Relaxed surfaces of GeSb4Te7 (P-3m1)

Miller indices refer to the conventional cell with roughly a = 4.3 Å, c = 24.6 Å. A slab's termination, or an adsorbate's site, needn't be the most stable one. Unless it was free, the lattice is the bulk crystal's, which may come from another functional.

A (0001) slab (1 Ge, 4 Sb and 7 Te atoms), relaxed in r2SCAN with the first 6 atoms held:
12
Lattice="4.292 0 0 -2.146 3.717 0 0 0 35.7164" pbc="T T F"
Sb 2.146 1.239 12.825
Te 0 2.478 14.523
Te 0 0 17.793
Sb 2.146 1.239 19.484
Te 0 2.478 21.499
Ge 0 0 23.185
Te 2.146 1.239 7.156
Sb 0 2.478 8.844
Te 0 0 10.839
Te 2.146 1.239 24.865
Sb 0 2.478 26.885
Te 0 0 28.563

A (0001) slab (2 Ge, 8 Sb and 14 Te atoms), relaxed in r2SCAN:
24
Lattice="4.292 0 0 0 7.434 0 0 0 38.987" pbc="T T F"
Ge 0 7.314 7.445
Te 2.146 1.176 8.722
Te 0 4.957 8.738
Sb 2.146 6.101 10.586
Sb 0 2.349 10.998
Te 0 7.351 12.433
Te 2.146 3.709 12.482
Te 2.146 1.234 15.799
Te 0 4.957 15.812
Sb 0 2.473 17.497
Sb 2.146 6.202 17.507
Te 0 0.002 19.497
Te 2.146 3.715 19.49
Sb 2.146 1.244 21.49
Sb 0 4.949 21.48
Te 0 2.483 23.188
Te 2.146 6.194 23.175
Te 0 0.008 26.505
Te 2.146 3.8 26.554
Sb 2.146 1.368 27.989
Sb 0 5.05 28.401
Te 2.146 6.194 30.249
Te 0 2.541 30.265
Ge 2.146 3.837 31.542

A (10-14) slab (4 Ge, 16 Sb and 28 Te atoms), relaxed in r2SCAN with the first 24 atoms held:
48
Lattice="4.292 0 0 0 28.8357 0 0 0 24.6442" pbc="T T F"
Te 2.146 2.703 10.325
Sb 0 0.615 10.515
Te 0 15.025 10.51
Te 2.146 27.086 10.537
Te 0 10.585 10.73
Sb 2.146 12.932 10.696
Ge 0 25.003 10.73
Sb 2.146 8.237 10.763
Te 0 6.144 10.95
Sb 0 20.554 10.945
Te 2.146 22.919 10.922
Te 2.146 18.466 11.135
Te 0 0.786 13.51
Te 2.146 13.109 13.695
Te 0 25.169 13.722
Sb 2.146 27.534 13.699
Sb 0 6.321 13.948
Te 2.146 8.668 13.915
Sb 0 11.016 13.881
Ge 2.146 23.086 13.915
Te 2.146 4.228 14.134
Sb 2.146 18.638 14.13
Te 0 21.003 14.107
Te 0 16.55 14.319
Te 0 4.786 7.296
Te 0 0.182 7.42
Te 2.146 17.094 7.432
Sb 2.146 2.889 7.455
Te 2.146 12.574 7.581
Sb 0 15.196 7.628
Sb 0 10.46 7.843
Ge 2.146 27.217 7.757
Te 2.146 8.184 7.937
Te 0 24.835 7.932
Sb 2.146 22.651 8.039
Te 0 20.461 8.08
Sb 0 25.438 16.605
Te 2.146 27.628 16.564
Te 0 11.069 16.707
Te 2.146 23.254 16.712
Sb 2.146 8.793 16.802
Ge 0 20.871 16.887
Sb 2.146 4.057 17.016
Te 0 6.678 17.063
Te 0 2.159 17.213
Sb 0 16.364 17.189
Te 2.146 19.071 17.224
Te 2.146 14.467 17.348

A (10-13) slab (4 Ge, 16 Sb and 28 Te atoms), relaxed in r2SCAN with the first 18 atoms held:
48
Lattice="4.292 0 0 2.146 27.1069 0 0 0 28.0479" pbc="T T F"
Ge 2.146 24.049 11.698
Te 4.292 22.002 12.134
Sb 2.146 19.656 12.434
Te 2.146 14.115 12.652
Te 4.292 17.605 12.868
Sb 4.292 12.058 13.083
Te 2.146 9.731 13.392
Sb 4.292 7.404 13.701
Te 4.292 1.856 13.916
Te 2.146 5.347 14.132
Sb 4.292 26.912 14.35
Te 2.146 24.566 14.65
Ge 4.292 22.52 15.086
Te 2.146 20.473 15.522
Sb 4.292 18.127 15.822
Te 4.292 12.586 16.04
Te 2.146 16.076 16.256
Sb 2.146 10.529 16.471
Te 4.29 5.158 7.293
Sb 2.144 3.319 7.724
Te 4.291 0.592 7.928
Ge 4.292 25.926 8.477
Te 2.146 23.572 8.936
Sb 4.292 21.411 9.297
Te 4.292 15.818 9.355
Te 2.147 19.243 9.598
Sb 2.147 13.956 9.771
Te 4.292 11.346 10.034
Sb 2.146 9.281 10.547
Te 2.143 3.46 10.6
Sb 4.292 1.391 10.896
Te 4.294 7.016 10.925
Te 4.29 26.12 11.241
Te 4.293 8.145 16.931
Te 2.144 0.235 17.171
Sb 2.146 5.758 17.271
Te 4.294 3.682 17.525
Sb 2.146 25.168 17.483
Te 4.291 23.015 17.847
Ge 2.145 20.667 18.298
Te 4.292 18.917 18.845
Sb 2.144 16.229 19.128
Te 2.146 10.869 19.299
Te 4.291 14.366 19.514
Sb 4.292 8.648 19.724
Te 2.146 6.5 20.214
Sb 4.294 3.821 20.408
Te 2.148 1.977 20.845
